Relaxed structures from a DFT study of a free-standing (111) film of 5 cation layers cut from polar orthorhombic (Pca21) HfO2; polar axis c, at +3% biaxial strain, bare

They can include metastable forms, forms that only their symmetry keeps from distorting, and reference structures, such as a clean host or a free molecule. Many lattices were held, and may come from another functional. Learned potentials proposed many of the starting structures, and made any amorphous part.

A bulk crystal (4 Hf and 8 O atoms), relaxed in r2SCAN+rVV10 with the lattice of the film's plane held:
12
Lattice="7.3217 0 0 3.6438 6.5086 0 3.6553 2.0531 2.8676" pbc="T T T"
O 4.864 2.73 0.51
O 1.695 2.161 0.553
O 7.427 5.323 0.896
Hf 3.594 1.15 1.331
Hf 5.528 4.454 1.36
Hf 9.098 4.108 1.476
O 10.836 5.236 1.495
Hf 11.055 7.436 1.592
O 7.205 2.974 2.125
O 5.601 6.583 2.17
O 9.01 7.267 2.262
O 10.36 2.762 2.57

A film (20 Hf and 40 O atoms), relaxed in r2SCAN+rVV10:
60
Lattice="7.3217 0 0 3.6438 6.5086 0 0 0 27.3" pbc="T T F"
O 3.615 2.132 6.992
O 4.661 6.424 7
O 8.973 5.81 7.085
O 7.126 2.527 7.496
Hf 5.252 1.312 7.827
Hf 1.829 1.536 7.779
Hf 7.461 4.588 8.038
Hf 3.519 5.116 8.053
O 9.28 3.671 8.515
O 5.399 4.369 8.526
O 3.482 0.122 8.626
O 6.661 0.219 9.055
O 4.819 2.017 9.711
O 1.645 1.446 9.816
O 7.436 4.498 10.084
O 3.532 4.568 10.404
Hf 5.512 3.729 10.582
Hf 3.606 0.444 10.68
Hf 9.121 3.366 10.723
Hf 7.418 0.29 10.935
O 5.59 5.85 11.355
O 7.2 2.277 11.46
O 9.039 6.498 11.465
O 3.124 2.134 11.75
O 5.302 3.584 12.639
O 8.624 4.063 12.595
O 0.095 0.078 13.018
O 3.537 0.076 13.424
Hf 9.16 5.799 13.506
Hf 7.266 2.534 13.589
Hf 5.434 5.47 13.609
Hf 3.762 2.352 13.704
O 5.577 1.445 14.171
O 1.762 1.998 14.234
O 3.544 4.317 14.341
O 6.808 4.221 14.619
O 9.028 5.66 15.548
O 4.941 6.078 15.507
O 3.776 2.2 15.834
O 7.224 2.121 16.121
Hf 1.9 1.344 16.275
Hf 5.456 1.091 16.458
Hf 3.611 4.581 16.478
Hf 7.456 4.465 16.575
O 9.22 3.475 17.017
O 5.482 4.045 17.136
O 7.212 6.439 17.129
O 10.433 6.299 17.499
O 1.646 1.185 18.267
O 4.956 1.717 18.332
O 7.479 4.357 18.713
O 3.539 4.145 18.91
Hf 5.577 3.554 19.123
Hf 1.781 2.956 19.205
Hf 3.635 0.207 19.288
Hf 7.28 0.047 19.418
O 7.18 2.111 19.883
O 5.456 5.592 19.871
O 9.071 6.178 20.067
O 3.005 1.813 20.308

A film (20 Hf and 40 O atoms), relaxed in r2SCAN+rVV10:
60
Lattice="7.3217 0 0 3.6438 6.5086 0 0 0 27.4" pbc="T T F"
O 9.095 5.318 6.98
O 3.643 2.293 7.103
O 4.792 6.319 7.171
O 7.303 2.506 7.493
Hf 1.909 1.503 7.848
Hf 3.455 5.092 8.046
Hf 5.333 1.836 8.071
Hf 7.582 4.547 8.073
O 5.437 3.996 8.472
O 3.624 0.15 8.595
O 9.286 3.595 8.771
O 6.518 0.251 9.023
O 1.642 1.328 9.862
O 4.759 2.071 9.957
O 7.418 4.595 10.159
O 3.578 4.635 10.446
Hf 3.611 0.383 10.665
Hf 5.533 3.817 10.719
Hf 9.081 3.296 10.839
Hf 7.37 0.25 10.949
O 7.217 2.295 11.473
O 5.594 5.853 11.466
O 5.371 0.002 11.552
O 3.041 2.072 11.847
O 5.292 3.548 12.717
O 8.571 4.082 12.678
O 0.088 0.095 13.049
O 3.519 0.072 13.602
Hf 7.247 2.526 13.645
Hf 9.163 5.803 13.594
Hf 5.417 5.472 13.705
Hf 3.739 2.302 13.781
O 5.58 1.425 14.264
O 1.725 2.024 14.345
O 3.52 4.312 14.372
O 6.741 4.176 14.719
O 9.009 5.614 15.628
O 4.87 6.094 15.569
O 3.765 2.209 15.906
O 7.192 2.118 16.287
Hf 1.888 1.333 16.381
Hf 3.575 4.556 16.497
Hf 5.43 1.061 16.564
Hf 7.426 4.417 16.679
O 9.222 3.453 17.135
O 5.421 4.071 17.245
O 7.174 6.416 17.183
O 10.385 6.239 17.594
O 1.617 1.144 18.359
O 4.888 1.711 18.406
O 7.445 4.331 18.796
Hf 5.531 3.533 19.227
O 3.491 4.137 19.155
Hf 1.737 2.912 19.325
Hf 3.585 0.175 19.378
Hf 10.884 6.479 19.515
O 7.136 2.077 19.962
O 5.447 5.563 19.973
O 9.02 6.176 20.161
O 2.944 1.753 20.42
